Relaxed surfaces of ScS (R3m)

Miller indices refer to the conventional cell with roughly a = 3.6 Å, c = 19.0 Å. A slab's termination, or an adsorbate's site, needn't be the most stable one. Unless it was free, the lattice is the bulk crystal's, which may come from another functional.

A (01-12) slab (6 S and 6 Sc atoms), relaxed in RPBE with the first 7 atoms held:
12
Lattice="3.645 0 0 0 6.7511 0 0 0 22.4431" pbc="T T F"
S 0 0.85 6.263
Sc 1.822 5.874 6.841
S 0 4.075 7.094
Sc 1.822 2.244 7.699
S 1.822 6.696 9.199
Sc 0 4.777 9.677
S 1.822 3.063 10.222
Sc 0 1.278 10.786
S 0 5.695 12.207
Sc 1.822 3.761 12.593
Sc 1.822 0.404 13.383
S 0 2.184 13.497

A (01-12) slab with N added as an adsorbate (1 N, 12 S and 12 Sc atoms), relaxed in RPBE with the first 14 atoms held:
25
Lattice="-7.29 0 0 -3.645 -6.7511 0 0 0 22.4431" pbc="T T F"
S -7.29 -5.901 6.263
S -3.645 -5.901 6.263
Sc -5.467 -0.877 6.841
Sc -1.822 -0.877 6.841
S -7.29 -2.677 7.094
S -3.645 -2.677 7.094
Sc -9.112 -4.507 7.699
Sc -5.467 -4.507 7.699
S -5.467 -0.056 9.199
S -1.822 -0.056 9.199
Sc -7.29 -1.974 9.677
Sc -3.645 -1.974 9.677
S -9.112 -3.688 10.222
S -5.467 -3.688 10.222
Sc -7.251 -5.443 10.742
Sc -3.684 -5.443 10.742
S -7.337 -1.003 12.146
S -3.598 -1.003 12.146
Sc -1.822 -2.952 12.544
Sc -5.467 -6.305 13.351
Sc -5.467 -2.634 13.371
S -7.289 -4.534 13.465
S -3.646 -4.534 13.465
Sc -9.113 -6.42 13.701
N -5.468 -1.279 14.683

A (01-12) slab (12 S and 12 Sc atoms), relaxed in RPBE with the first 14 atoms held:
24
Lattice="-7.29 0 0 -3.645 -6.7511 0 0 0 22.4431" pbc="T T F"
S -7.29 -5.901 6.263
S -3.645 -5.901 6.263
Sc -5.467 -0.877 6.841
Sc -1.822 -0.877 6.841
S -7.29 -2.677 7.094
S -3.645 -2.677 7.094
Sc -9.112 -4.507 7.699
Sc -5.467 -4.507 7.699
S -5.467 -0.056 9.199
S -1.822 -0.056 9.199
Sc -7.29 -1.974 9.677
Sc -3.645 -1.974 9.677
S -9.112 -3.688 10.222
S -5.467 -3.688 10.222
Sc -7.291 -5.477 10.785
Sc -3.644 -5.477 10.785
S -7.291 -1.058 12.202
S -3.644 -1.058 12.202
Sc -5.467 -2.99 12.595
Sc -1.822 -2.991 12.593
Sc -9.113 -6.354 13.385
Sc -5.467 -6.352 13.386
S -7.291 -4.57 13.501
S -3.644 -4.57 13.501
